Relaxed structures from a DFT study of Pt on Ge's site at the perfect screw dislocation in Ge (Fd-3m)

They can include metastable forms and reference structures, such as a clean host or a free molecule. Learned potentials proposed many of the starting structures, and made any amorphous part.

The defect in the dipole's cell (Ge575Pt, charge +2), relaxed in r2SCAN:
576
Lattice="21.2816 -19.7002 2.0054 20.7081 19.7002 -2.014 0 0 16.0607" pbc="T T T"
Ge 30.173 10.249 -0.997
Ge 27.841 9.47 -0.764
Ge 13.863 6.909 -0.667
Ge 13.865 9.37 -0.733
Ge 25.525 6.191 -0.564
Ge 16.184 10.205 -0.589
Ge 23.173 10.281 -0.571
Ge 25.485 13.589 -0.607
Ge 18.551 6.136 -0.497
Ge 20.866 6.977 -0.486
Ge 20.855 9.44 -0.528
Ge 16.179 12.667 -0.547
Ge 23.166 12.746 -0.513
Ge 18.494 13.506 -0.472
Ge 18.585 3.676 -0.351
Ge 18.464 15.966 -0.319
Ge 20.771 16.822 -0.306
Ge 16.444 0.378 -0.039
Ge 40.794 0.396 0.023
Ge 20.716 19.279 -0.038
Ge 5.836 0.472 0.088
Ge 30.083 0.516 0.289
Ge 25.73 -3.672 0.369
Ge 14.114 -2.938 0.372
Ge 5.715 2.923 0.378
Ge 36.071 3.617 0.418
Ge 28.039 -2.833 0.492
Ge 33.759 2.747 0.542
Ge 8.047 3.675 0.627
Ge 11.833 -3.875 0.669
Ge 8.046 6.155 0.728
Ge 30.443 -7.002 0.846
Ge 11.825 -6.295 0.751
Ge 31.356 6.962 0.89
Ge 10.357 9.424 0.995
Ge 31.358 9.427 0.96
Ge 9.47 -6.988 1.088
Ge 10.36 6.957 1.083
Ge 32.756 -6.213 1.187
Ge 29.011 6.246 1.23
Ge 12.688 10.209 1.23
Ge 29.011 3.813 1.315
Ge 26.676 10.287 1.287
Ge 26.673 12.757 1.35
Ge 32.578 -3.76 1.372
Ge 7.062 -2.772 1.44
Ge 12.749 2.801 1.396
Ge 15.047 6.11 1.387
Ge 17.358 9.402 1.435
Ge 24.349 9.469 1.421
Ge 15.002 13.489 1.445
Ge 15.068 3.646 1.542
Ge 22.042 6.165 1.529
Ge 17.367 6.94 1.483
Ge 24.358 7.005 1.453
Ge 19.675 10.24 1.478
Ge 19.664 12.701 1.53
Ge 21.977 13.544 1.517
Ge 4.749 -3.64 1.569
Ge 26.717 2.911 1.585
Ge 34.955 -2.955 1.661
Ge 10.752 -0.565 1.675
Ge 19.762 2.855 1.692
Ge 22.07 3.702 1.67
Ge 21.945 16.004 1.672
Ge 34.935 -0.504 1.935
Ge 26.653 0.448 1.911
Ge 17.54 -0.453 2.028
Ge 24.393 -0.402 1.985
Ge 2.289 0.44 1.995
Ge 12.968 0.373 1.959
Ge 19.844 0.398 1.976
Ge 37.268 0.357 2.019
Ge 6.973 -0.337 2.118
Ge 20.034 -16.845 2.295
Ge 22.34 -15.99 2.307
Ge 22.25 -3.699 2.294
Ge 17.598 -2.912 2.275
Ge 24.565 -2.851 2.332
Ge 22.322 -13.527 2.445
Ge 19.958 -7 2.439
Ge 22.274 -6.159 2.444
Ge 15.287 -3.755 2.381
Ge 37.244 2.811 2.381
Ge 4.546 3.747 2.39
Ge 17.657 -12.77 2.49
Ge 24.637 -12.687 2.514
Ge 17.65 -10.305 2.539
Ge 24.638 -10.223 2.544
Ge 19.968 -9.463 2.491
Ge 15.3 -6.214 2.527
Ge 29.4 -3.633 2.511
Ge 15.336 -13.612 2.585
Ge 26.951 -6.922 2.595
Ge 10.623 -2.89 2.614
Ge 12.986 -9.501 2.745
Ge 26.955 -9.38 2.675
Ge 12.986 -7.048 2.746
Ge 32.559 3.63 2.678
Ge 29.279 -6.102 2.773
Ge 9.2 3.011 2.759
Ge 32.549 6.102 2.819
Ge 30.171 0.49 2.958
Ge 9.101 0.602 3.047
Ge 30.175 10.263 3.023
Ge 33.966 -7.031 3.215
Ge 8.297 -6.129 3.165
Ge 30.232 2.933 3.235
Ge 11.547 6.119 3.159
Ge 8.312 -3.654 3.286
Ge 11.551 3.647 3.308
Ge 27.851 7.008 3.289
Ge 13.859 9.407 3.283
Ge 27.846 9.472 3.273
Pt 31.559 -2.856 3.366
Ge 13.869 6.939 3.353
Ge 16.185 10.217 3.426
Ge 23.169 10.274 3.441
Ge 25.48 13.577 3.395
Ge 18.544 6.129 3.514
Ge 25.528 6.194 3.458
Ge 20.861 6.971 3.524
Ge 20.851 9.434 3.484
Ge 16.174 12.678 3.464
Ge 23.162 12.737 3.498
Ge 18.489 13.515 3.545
Ge 36.249 -3.751 3.612
Ge 3.539 -2.836 3.634
Ge 16.26 2.818 3.607
Ge 25.551 3.733 3.587
Ge 38.567 -2.911 3.703
Ge 23.243 2.889 3.698
Ge 18.574 3.666 3.659
Ge 18.458 15.977 3.695
Ge 20.765 16.826 3.713
Ge 27.999 -0.356 3.852
Ge 38.53 -0.452 3.96
Ge 3.379 -0.39 3.995
Ge 21.014 -0.422 4.012
Ge 16.306 0.37 3.982
Ge 23.3 0.432 3.981
Ge 40.831 0.401 4.003
Ge 20.693 19.281 4.003
Ge 13.985 -0.489 4.093
Ge 33.93 0.366 4.074
Ge 5.636 0.464 4.067
Ge 23.524 -16.804 4.288
Ge 18.852 -16.038 4.335
Ge 18.772 -3.731 4.297
Ge 21.082 -2.88 4.27
Ge 18.793 -6.191 4.441
Ge 25.824 -3.647 4.375
Ge 14.11 -2.938 4.385
Ge 5.714 2.929 4.394
Ge 18.832 -13.572 4.478
Ge 25.816 -13.492 4.524
Ge 21.149 -12.725 4.462
Ge 21.146 -10.259 4.501
Ge 23.466 -9.418 4.537
Ge 16.477 -7.03 4.521
Ge 23.461 -6.951 4.476
Ge 28.194 -2.791 4.461
Ge 31.776 -0.689 4.488
Ge 36.064 3.639 4.454
Ge 14.169 -12.792 4.64
Ge 16.481 -9.492 4.562
Ge 25.785 -6.111 4.566
Ge 11.775 -3.688 4.645
Ge 33.741 2.8 4.61
Ge 28.136 -12.67 4.69
Ge 14.165 -10.334 4.703
Ge 28.14 -10.208 4.7
Ge 7.993 3.87 4.679
Ge 30.472 -6.934 4.846
Ge 11.78 -6.167 4.752
Ge 8.006 6.292 4.756
Ge 30.468 -9.407 4.944
Ge 31.362 6.945 4.894
Ge 31.356 9.414 4.968
Ge 10.364 9.453 5.003
Ge 9.464 -6.969 5.113
Ge 10.358 6.987 5.085
Ge 32.8 -6.146 5.155
Ge 29.05 6.134 5.244
Ge 12.682 10.263 5.244
Ge 32.854 -3.671 5.267
Ge 26.658 10.309 5.297
Ge 7.07 -2.812 5.42
Ge 12.76 2.761 5.442
Ge 29.065 3.649 5.351
Ge 15.046 6.093 5.396
Ge 17.358 9.399 5.447
Ge 24.342 9.469 5.435
Ge 26.655 12.768 5.368
Ge 22.033 6.168 5.542
Ge 17.366 6.934 5.498
Ge 24.348 7.006 5.467
Ge 19.677 10.238 5.491
Ge 19.669 12.702 5.54
Ge 15.009 13.5 5.467
Ge 21.984 13.547 5.529
Ge 4.752 -3.661 5.569
Ge 26.728 2.909 5.597
Ge 15.076 3.623 5.56
Ge 35.157 -2.904 5.656
Ge 9.067 0.557 5.688
Ge 19.753 2.857 5.701
Ge 22.061 3.706 5.679
Ge 21.955 16.01 5.683
Ge 26.861 0.458 5.884
Ge 17.536 -0.457 5.991
Ge 6.854 -0.384 5.982
Ge 24.536 -0.391 5.989
Ge 35.211 -0.447 5.967
Ge 19.82 0.399 5.96
Ge 37.462 0.398 6.035
Ge 12.848 0.326 6.122
Ge 2.284 0.437 6.063
Ge 20.048 -16.842 6.302
Ge 22.352 -15.993 6.316
Ge 22.286 -3.688 6.298
Ge 17.589 -2.913 6.277
Ge 24.615 -2.841 6.335
Ge 15.281 -3.76 6.398
Ge 37.29 2.835 6.387
Ge 4.542 3.744 6.403
Ge 22.332 -13.53 6.457
Ge 17.66 -12.758 6.509
Ge 24.647 -12.687 6.528
Ge 19.974 -9.454 6.509
Ge 19.967 -6.991 6.458
Ge 15.3 -6.219 6.532
Ge 22.287 -6.15 6.462
Ge 15.341 -13.599 6.614
Ge 17.655 -10.295 6.555
Ge 24.642 -10.225 6.559
Ge 26.965 -6.94 6.614
Ge 9.2 2.883 6.625
Ge 12.98 -9.499 6.728
Ge 26.967 -9.407 6.687
Ge 12.976 -7.037 6.709
Ge 29.314 -3.646 6.652
Ge 32.513 3.639 6.739
Ge 29.288 -6.117 6.799
Ge 10.621 -3.019 6.776
Ge 32.528 6.113 6.847
Ge 30.173 10.25 7.031
Ge 10.719 -0.609 7.059
Ge 31.757 -0.6 7.083
Ge 33.954 -6.958 7.246
Ge 8.275 -6.126 7.189
Ge 11.526 6.118 7.161
Ge 27.84 7.02 7.25
Ge 8.269 -3.656 7.334
Ge 31.656 -3.014 7.272
Ge 11.511 3.643 7.287
Ge 13.86 6.921 7.348
Ge 13.86 9.387 7.274
Ge 27.839 9.474 7.255
Ge 30.203 2.874 7.4
Ge 16.183 10.208 7.438
Ge 25.482 13.588 7.423
Ge 18.551 6.137 7.531
Ge 25.526 6.189 7.461
Ge 20.866 6.977 7.543
Ge 20.854 9.441 7.502
Ge 23.172 10.281 7.458
Ge 16.18 12.669 7.478
Ge 23.162 12.747 7.518
Ge 36.298 -3.749 7.65
Ge 3.559 -2.84 7.64
Ge 16.278 2.825 7.631
Ge 25.545 3.728 7.599
Ge 18.495 13.507 7.557
Ge 38.595 -2.903 7.743
Ge 23.235 2.888 7.701
Ge 18.585 3.677 7.678
Ge 18.482 15.966 7.718
Ge 20.782 16.822 7.73
Ge 33.891 0.337 7.938
Ge 23.292 0.427 7.942
Ge 38.539 -0.451 8.032
Ge 3.517 -0.391 8.016
Ge 20.988 -0.422 7.996
Ge 27.871 -0.386 8.028
Ge 16.444 0.378 7.988
Ge 40.817 0.407 8.049
Ge 20.72 19.278 7.994
Ge 14.185 -0.474 8.071
Ge 5.834 0.473 8.116
Ge 23.517 -16.803 8.313
Ge 18.882 -16.012 8.345
Ge 18.77 -3.724 8.3
Ge 21.084 -2.879 8.268
Ge 25.771 -3.658 8.42
Ge 14.112 -2.938 8.4
Ge 30.077 0.562 8.38
Ge 5.715 2.922 8.407
Ge 18.85 -13.556 8.49
Ge 25.814 -13.496 8.548
Ge 21.161 -12.716 8.472
Ge 21.152 -10.255 8.515
Ge 16.468 -7.028 8.537
Ge 23.463 -6.955 8.493
Ge 18.785 -6.187 8.454
Ge 36.083 3.633 8.453
Ge 16.476 -9.49 8.578
Ge 23.468 -9.417 8.551
Ge 25.782 -6.121 8.58
Ge 28.09 -2.816 8.558
Ge 33.772 2.768 8.587
Ge 14.152 -12.775 8.66
Ge 14.148 -10.306 8.716
Ge 28.131 -10.205 8.747
Ge 11.831 -3.875 8.697
Ge 8.046 3.674 8.656
Ge 28.127 -12.659 8.757
Ge 11.824 -6.295 8.78
Ge 8.046 6.153 8.757
Ge 30.467 -6.962 8.88
Ge 31.353 6.972 8.921
Ge 30.466 -9.429 8.968
Ge 10.359 9.421 9.025
Ge 31.359 9.433 8.989
Ge 9.469 -6.988 9.116
Ge 10.36 6.954 9.11
Ge 32.783 -6.165 9.249
Ge 28.991 3.863 9.338
Ge 28.998 6.281 9.252
Ge 12.696 10.187 9.253
Ge 26.676 10.286 9.314
Ge 32.792 -3.694 9.392
Ge 12.748 2.802 9.423
Ge 15.044 6.113 9.407
Ge 24.349 9.468 9.449
Ge 26.673 12.756 9.379
Ge 7.056 -2.774 9.471
Ge 17.366 6.941 9.512
Ge 24.359 7.004 9.48
Ge 17.355 9.402 9.464
Ge 19.673 10.24 9.509
Ge 15.009 13.479 9.478
Ge 21.974 13.543 9.55
Ge 4.741 -3.642 9.601
Ge 26.713 2.92 9.615
Ge 15.066 3.648 9.566
Ge 22.042 6.164 9.557
Ge 19.66 12.701 9.562
Ge 35.116 -2.934 9.655
Ge 10.751 -0.566 9.704
Ge 19.761 2.855 9.719
Ge 22.069 3.701 9.696
Ge 21.938 16.001 9.714
Ge 26.636 0.454 9.934
Ge 35.009 -0.486 9.959
Ge 24.379 -0.396 10.014
Ge 2.291 0.437 10.027
Ge 12.968 0.373 9.986
Ge 19.843 0.398 10.001
Ge 37.319 0.377 10.046
Ge 17.54 -0.452 10.055
Ge 6.968 -0.339 10.148
Ge 20.045 -16.836 10.323
Ge 22.349 -15.983 10.337
Ge 22.241 -3.698 10.318
Ge 17.6 -2.911 10.296
Ge 15.289 -3.754 10.406
Ge 24.546 -2.845 10.354
Ge 37.264 2.826 10.41
Ge 4.544 3.74 10.42
Ge 22.327 -13.522 10.475
Ge 17.662 -12.762 10.521
Ge 24.64 -12.683 10.544
Ge 19.97 -9.46 10.521
Ge 19.959 -6.998 10.469
Ge 22.274 -6.158 10.473
Ge 15.343 -13.601 10.617
Ge 17.652 -10.3 10.569
Ge 24.64 -10.22 10.575
Ge 26.961 -6.917 10.637
Ge 15.301 -6.212 10.555
Ge 10.622 -2.891 10.643
Ge 26.956 -9.377 10.709
Ge 29.317 -3.65 10.694
Ge 32.554 3.644 10.714
Ge 12.987 -9.497 10.775
Ge 12.986 -7.045 10.774
Ge 29.297 -6.123 10.826
Ge 9.197 3.008 10.789
Ge 32.547 6.112 10.849
Ge 30.092 0.606 10.996
Ge 9.099 0.599 11.077
Ge 30.175 10.266 11.053
Ge 33.984 -7.064 11.247
Ge 8.297 -6.13 11.194
Ge 11.546 6.112 11.188
Ge 8.312 -3.654 11.316
Ge 30.2 3.014 11.264
Ge 11.55 3.642 11.337
Ge 27.846 7.02 11.322
Ge 13.863 9.387 11.313
Ge 27.844 9.481 11.305
Ge 31.619 -2.888 11.394
Ge 13.87 6.924 11.381
Ge 25.481 13.573 11.427
Ge 18.543 6.128 11.543
Ge 25.524 6.199 11.488
Ge 20.851 9.432 11.514
Ge 16.183 10.211 11.46
Ge 23.17 10.272 11.471
Ge 16.171 12.672 11.502
Ge 23.162 12.735 11.529
Ge 16.258 2.821 11.635
Ge 25.544 3.739 11.617
Ge 20.861 6.969 11.554
Ge 18.485 13.512 11.581
Ge 36.283 -3.765 11.653
Ge 38.585 -2.915 11.746
Ge 3.534 -2.841 11.673
Ge 23.238 2.893 11.728
Ge 18.574 3.665 11.688
Ge 18.438 15.972 11.75
Ge 20.75 16.822 11.759
Ge 27.96 -0.341 11.891
Ge 38.541 -0.456 11.998
Ge 3.375 -0.394 12.03
Ge 21.004 -0.421 12.041
Ge 16.307 0.371 12.01
Ge 23.287 0.436 12.011
Ge 40.838 0.399 12.039
Ge 20.686 19.277 12.043
Ge 13.986 -0.487 12.121
Ge 33.97 0.37 12.076
Ge 5.633 0.457 12.1
Ge 23.523 -16.808 12.319
Ge 18.762 -3.73 12.324
Ge 21.068 -2.879 12.294
Ge 31.752 -0.57 12.349
Ge 18.866 -16.027 12.365
Ge 25.738 -3.642 12.425
Ge 14.113 -2.937 12.413
Ge 5.71 2.922 12.425
Ge 18.839 -13.565 12.508
Ge 21.153 -12.722 12.492
Ge 21.145 -10.258 12.531
Ge 23.456 -6.954 12.507
Ge 18.79 -6.191 12.469
Ge 28.049 -2.781 12.528
Ge 36.071 3.643 12.479
Ge 25.81 -13.502 12.554
Ge 16.481 -9.49 12.592
Ge 23.463 -9.419 12.567
Ge 16.475 -7.028 12.551
Ge 25.773 -6.111 12.598
Ge 33.752 2.799 12.626
Ge 14.169 -12.786 12.671
Ge 28.129 -12.686 12.721
Ge 14.165 -10.33 12.733
Ge 28.13 -10.229 12.732
Ge 11.778 -3.687 12.673
Ge 7.989 3.858 12.711
Ge 11.781 -6.166 12.781
Ge 7.999 6.277 12.788
Ge 30.462 -6.989 12.901
Ge 31.359 6.95 12.925
Ge 30.457 -9.449 12.982
Ge 10.36 9.42 13.04
Ge 31.356 9.417 12.999
Ge 9.464 -6.967 13.144
Ge 10.353 6.962 13.119
Ge 32.816 -6.306 13.232
Ge 32.823 -3.89 13.324
Ge 29.043 6.151 13.282
Ge 12.688 10.195 13.295
Ge 26.66 10.307 13.335
Ge 29.049 3.673 13.392
Ge 15.046 6.091 13.431
Ge 26.657 12.766 13.402
Ge 7.072 -2.815 13.452
Ge 12.76 2.76 13.473
Ge 17.367 6.931 13.53
Ge 24.348 7.007 13.5
Ge 17.359 9.395 13.48
Ge 24.343 9.469 13.467
Ge 19.678 10.236 13.522
Ge 14.993 13.48 13.507
Ge 4.755 -3.664 13.603
Ge 26.715 2.92 13.631
Ge 15.076 3.622 13.592
Ge 22.033 6.169 13.574
Ge 19.67 12.7 13.573
Ge 21.985 13.545 13.56
Ge 35.093 -2.947 13.655
Ge 9.067 0.553 13.719
Ge 19.752 2.857 13.733
Ge 22.06 3.707 13.712
Ge 21.956 16.008 13.717
Ge 26.834 0.47 13.923
Ge 17.533 -0.455 14.023
Ge 35.179 -0.485 13.99
Ge 6.854 -0.387 14.014
Ge 24.513 -0.388 14.023
Ge 19.819 0.399 13.993
Ge 2.279 0.431 14.099
Ge 37.436 0.369 14.062
Ge 12.849 0.325 14.153
Ge 20.049 -16.845 14.334
Ge 22.352 -15.996 14.348
Ge 22.241 -3.689 14.335
Ge 17.588 -2.911 14.309
Ge 15.281 -3.759 14.429
Ge 24.548 -2.839 14.375
Ge 37.277 2.815 14.414
Ge 4.537 3.735 14.435
Ge 22.33 -13.534 14.488
Ge 17.661 -12.758 14.539
Ge 19.971 -9.456 14.539
Ge 19.96 -6.994 14.488
Ge 22.275 -6.152 14.49
Ge 15.343 -13.596 14.643
Ge 24.643 -12.695 14.558
Ge 17.653 -10.295 14.586
Ge 24.635 -10.234 14.588
Ge 26.949 -6.955 14.641
Ge 15.3 -6.218 14.563
Ge 29.25 -3.661 14.645
Ge 26.957 -9.421 14.716
Ge 12.977 -7.036 14.74
Ge 9.199 2.878 14.658
Ge 12.979 -9.497 14.759
Ge 29.268 -6.136 14.83
Ge 10.626 -3.02 14.807
Ge 32.512 3.632 14.757
Ge 32.526 6.107 14.872
Ge 31.727 -0.651 14.983
Ge 10.721 -0.61 15.09
Ge 8.277 -6.126 15.221
Ge 31.596 -3.065 15.238
Ge 11.527 6.111 15.197
Ge 33.967 -7.054 15.297
Ge 11.51 3.637 15.322
Ge 27.843 7.013 15.296
Ge 8.274 -3.656 15.365
Ge 30.206 2.851 15.414
Ge 25.543 3.732 15.637
Ge 36.195 -3.766 15.695
Ge 3.561 -2.841 15.672
Ge 16.279 2.825 15.665
Ge 23.233 2.89 15.736
Ge 38.522 -2.917 15.79
Ge 33.841 0.305 15.941
Ge 3.519 -0.392 16.048
Ge 20.985 -0.421 16.032
Ge 27.857 -0.395 16.047
Ge 23.289 0.429 15.982
Ge 14.185 -0.473 16.104
Ge 38.507 -0.463 16.07
Ge 23.512 -16.809 16.346
Ge 18.76 -3.725 16.34
Ge 21.07 -2.878 16.312
Ge 18.871 -16.027 16.374
Ge 18.843 -13.567 16.52
Ge 21.155 -12.725 16.502
Ge 21.146 -10.263 16.545
Ge 23.449 -6.965 16.52
Ge 18.783 -6.188 16.486
Ge 25.807 -13.506 16.579
Ge 16.475 -9.492 16.609
Ge 23.461 -9.426 16.58
Ge 16.466 -7.03 16.569
Ge 25.765 -6.131 16.604
Ge 14.15 -12.779 16.689
Ge 14.146 -10.309 16.747
Ge 28.118 -12.674 16.787
Ge 28.119 -10.224 16.774
Ge 30.451 -9.46 16.996
